Relaxed structures: C2/m Nb2Se(100) on Pnma LaInO3(001)

3 cells of Nb2Se(100) on 2 of LaInO3(001), with [011] along [110]; the film is strained by +3.7% and −1.5% in the plane and −1.1% along its normal. The learned potential PET-MAD placed the film on the substrate, for up to three pairs of terminations. DFT then relaxed up to 6 Å on each side of the interface, with the rest of the substrate held and the rest of the film rigid, and the same atoms of each slab alone.

The interface (28 In, 28 La, 48 Nb, 84 O and 24 Se atoms), relaxed in r2SCAN+rVV10:
212
Lattice="5.9405 8.2268 0 -5.9405 8.2268 0 0 0 46.08" pbc="T T F"
O 1.998 3.936 6.684
O -3.941 8.414 6.688
O 2 8.414 6.688
O 1.998 12.163 6.684
O 0.218 6.17 7.139
O 0.218 14.397 7.139
La -3.298 6.176 7.44
La 2.643 6.176 7.44
La -2.864 10.295 7.466
La 3.077 10.295 7.466
In 0.107 4.127 7.59
In -5.832 8.217 7.593
In 0.109 8.217 7.593
In 0.107 12.353 7.59
O -0.369 2.055 7.859
O -0.369 10.282 7.859
O -1.774 4.569 8.604
O -1.765 7.763 8.612
O 4.176 7.763 8.612
O -1.774 12.796 8.604
O 1.103 4.466 9.448
O -4.829 7.859 9.445
O 1.112 7.859 9.445
O 1.103 12.692 9.448
O -3.258 10.282 9.736
O 2.683 10.282 9.736
La -0.333 6.168 10.26
La -0.333 14.395 10.26
In -2.953 4.122 10.385
In -2.951 8.218 10.384
In 2.989 8.218 10.384
In -2.953 12.349 10.385
La 0.331 2.059 10.501
La 0.331 10.286 10.501
O -2.686 6.169 11.032
O 3.254 6.169 11.032
O -1.202 3.587 11.532
O -1.2 8.755 11.531
O 4.741 8.755 11.531
O -1.202 11.814 11.532
O 1.791 3.617 12.133
O -4.149 8.723 12.133
O 1.791 8.723 12.133
O 1.791 11.844 12.133
O 0.27 6.17 12.599
O 0.27 14.397 12.599
La -2.652 10.284 13.164
La 3.288 10.284 13.164
In 0 0 13.254
In 0 4.113 13.254
La -3.288 6.17 13.343
La 2.652 6.17 13.343
In 0 8.227 13.254
In 0 12.34 13.254
O -0.27 2.057 13.908
O -0.27 10.283 13.908
O -1.791 4.61 14.374
O -1.791 7.731 14.374
O 4.149 7.731 14.374
O -1.791 12.836 14.374
O 1.179 4.61 14.995
O -4.761 7.731 14.995
O 1.179 7.731 14.995
O 1.179 12.836 14.995
O -3.241 10.284 15.461
O 2.7 10.284 15.461
La -0.318 6.17 16.026
La -0.318 14.397 16.026
In -2.97 4.113 16.115
In 2.97 4.113 16.115
In -2.97 8.227 16.115
In 2.97 8.227 16.115
La 0.318 2.057 16.205
La 0.318 10.284 16.205
O -2.7 6.17 16.77
O 3.241 6.17 16.77
O -1.179 3.617 17.236
O -1.179 8.723 17.236
O 4.761 8.723 17.236
O -1.179 11.844 17.236
O 1.791 3.617 17.856
O -4.149 8.723 17.856
O 1.791 8.723 17.856
O 1.791 11.844 17.856
O 0.27 6.17 18.323
O 0.27 14.397 18.323
La -2.652 10.284 18.888
La 3.288 10.284 18.888
In 0 0 18.977
In 0 4.113 18.977
In 0 8.227 18.977
In 0 12.34 18.977
La -3.288 6.17 19.066
La 2.652 6.17 19.066
O -0.27 2.057 19.631
O -0.27 10.283 19.631
O -1.791 4.61 20.098
O -1.791 7.731 20.098
O 4.149 7.731 20.098
O -1.791 12.836 20.098
O 1.176 4.592 20.72
O -4.782 7.736 20.735
O 1.195 7.668 20.686
O 1.136 12.837 20.736
O 2.672 10.276 21.147
O -3.233 10.239 21.238
In -2.941 4.072 21.767
In 2.958 4.098 21.819
La -0.272 6.192 21.796
In -2.975 8.201 21.825
La -0.348 14.404 21.777
La 0.285 2.07 21.903
In 2.902 8.236 21.865
La 0.249 10.415 22.004
O -2.714 6.168 22.4
O 3.273 6.17 22.469
O -1.134 3.709 22.903
O 4.71 8.827 22.903
O -1.25 8.679 23.093
O -1.316 11.826 23.102
O 1.586 8.987 23.446
O 1.745 3.522 23.526
O 1.87 12.007 23.522
O -4.258 8.441 23.7
O 0.669 6.204 24.016
O -0.133 14.405 24.282
La -2.705 10.181 24.431
La -3.668 5.975 24.48
In 0.005 4.255 24.61
La 3.214 10.237 24.583
La 3.219 5.781 24.797
In 5.681 8.268 24.763
In 0.116 8.087 24.899
O 3.612 7.941 25.315
O -0.358 2.196 25.379
O -1.75 5.089 25.6
In 0.205 11.735 25.605
O -1.921 11.81 26.034
O 1.231 4.361 26.378
O -3.871 9.999 26.626
Nb 0.369 2.674 27.456
Nb -1.715 5.623 27.5
Se 1.581 13.972 27.648
Nb -3.63 8.287 27.732
Se 5.546 8.375 27.665
Se 3.593 11.178 27.672
Nb -0.761 8.211 27.906
Nb -2.584 11.022 27.855
Nb 1.092 5.48 28.021
Se 1.883 8.019 28.449
Se -0.011 10.759 28.482
Se -2.041 13.596 28.469
Nb 3.937 9.394 29.529
Nb 2.019 12.167 29.56
Nb 0.015 14.873 29.577
Nb -0.927 3.952 29.877
Nb -4.911 9.447 29.909
Nb -2.92 6.701 29.966
Nb 1.975 3.945 30.104
Nb -1.974 9.449 30.141
Nb -0.045 6.72 30.168
Nb 3.006 6.735 30.485
Nb 1.029 9.476 30.504
Nb -0.944 12.226 30.467
Se 5.064 8.105 31.528
Se 3.101 10.841 31.531
Se 1.12 13.575 31.563
Nb -0.201 2.38 32.282
Nb -2.181 5.122 32.282
Nb 0.757 5.177 32.308
Nb -4.161 7.865 32.282
Nb -1.224 7.919 32.308
Nb -3.204 10.661 32.308
Se 3.41 4.975 32.445
Se 1.43 7.718 32.445
Se -0.55 10.46 32.445
Se 4.298 9.611 34.509
Se 2.318 12.354 34.509
Se 0.338 15.096 34.509
Nb -0.973 3.926 34.654
Nb 1.971 3.984 34.684
Nb -2.953 6.669 34.654
Nb -0.009 6.726 34.684
Nb -4.933 9.411 34.654
Nb -1.989 9.468 34.684
Se 2.651 6.489 35.468
Se 0.671 9.232 35.468
Se -1.31 11.974 35.468
Nb 4.686 7.833 36.49
Nb 2.705 10.575 36.49
Nb 0.725 13.318 36.49
Nb -0.231 2.394 36.779
Nb -2.211 5.136 36.779
Nb -4.191 7.879 36.779
Nb 0.742 5.161 37.045
Nb -1.238 7.903 37.045
Nb -3.218 10.646 37.045
Nb 1.774 7.927 37.467
Nb -0.207 10.669 37.467
Nb -2.187 13.412 37.467
Se 3.796 9.268 38.564
Se 1.816 12.01 38.564
Se -0.164 14.752 38.564
Nb 0.546 0.871 38.911
Nb -1.434 3.613 38.911
Nb -3.414 6.355 38.911
Nb 1.386 3.527 39.208
Nb -0.594 6.269 39.208
Nb -2.574 9.011 39.208
Se 2.084 6.083 39.409
Se 0.104 8.826 39.409
Se -1.876 11.568 39.409

The strained slab of C2/m Nb2Se(100) alone (48 Nb and 24 Se atoms), relaxed in r2SCAN+rVV10:
72
Lattice="5.9405 8.2268 0 -5.9405 8.2268 0 0 0 25.6" pbc="T T F"
Se 5.551 8.445 6.872
Se 3.57 11.187 6.872
Se 1.59 13.929 6.872
Nb 0.293 2.771 7.085
Nb -1.687 5.514 7.085
Nb -3.667 8.256 7.085
Nb 1.125 5.412 7.355
Nb -0.855 8.155 7.356
Nb -2.835 10.897 7.356
Se 1.863 7.996 7.718
Se -0.117 10.738 7.718
Se -2.097 13.48 7.718
Nb 3.884 9.349 8.825
Nb 1.904 12.091 8.825
Nb -0.076 14.834 8.825
Nb -0.994 3.921 9.226
Nb -2.974 6.663 9.226
Nb -4.954 9.405 9.226
Nb 1.938 3.92 9.47
Nb -0.042 6.662 9.47
Nb -2.023 9.405 9.47
Nb 2.996 6.718 9.762
Nb 1.016 9.46 9.762
Nb -0.964 12.203 9.762
Se 5.03 8.073 10.812
Se 3.05 10.815 10.812
Se 1.07 13.557 10.812
Nb -0.228 2.352 11.601
Nb -2.208 5.094 11.601
Nb 0.729 5.148 11.627
Nb -4.189 7.836 11.601
Nb -1.251 7.891 11.627
Nb -3.231 10.633 11.627
Se 3.383 4.947 11.764
Se 1.403 7.689 11.764
Se -0.577 10.432 11.764
Se 4.271 9.583 13.829
Se 2.29 12.325 13.829
Se 0.31 15.068 13.829
Nb -1 3.898 13.973
Nb 1.944 3.955 14.004
Nb -2.981 6.64 13.973
Nb -0.037 6.698 14.004
Nb -4.961 9.383 13.973
Nb -2.017 9.44 14.004
Se 2.623 6.461 14.787
Se 0.643 9.203 14.787
Se -1.337 11.945 14.787
Nb 4.658 7.805 15.809
Nb 2.678 10.547 15.809
Nb 0.698 13.289 15.809
Nb -0.258 2.366 16.098
Nb -2.238 5.108 16.098
Nb -4.218 7.85 16.098
Nb 0.715 5.133 16.364
Nb -1.266 7.875 16.364
Nb -3.246 10.617 16.364
Nb 1.746 7.899 16.787
Nb -0.234 10.641 16.787
Nb -2.214 13.383 16.787
Se 3.768 9.239 17.883
Se 1.788 11.981 17.883
Se -0.192 14.724 17.883
Nb 0.518 0.842 18.23
Nb -1.462 3.584 18.23
Nb -3.442 6.327 18.23
Nb 1.358 3.498 18.527
Nb -0.622 6.241 18.527
Nb -2.602 8.983 18.527
Se 2.057 6.055 18.729
Se 0.077 8.797 18.729
Se -1.904 11.54 18.729
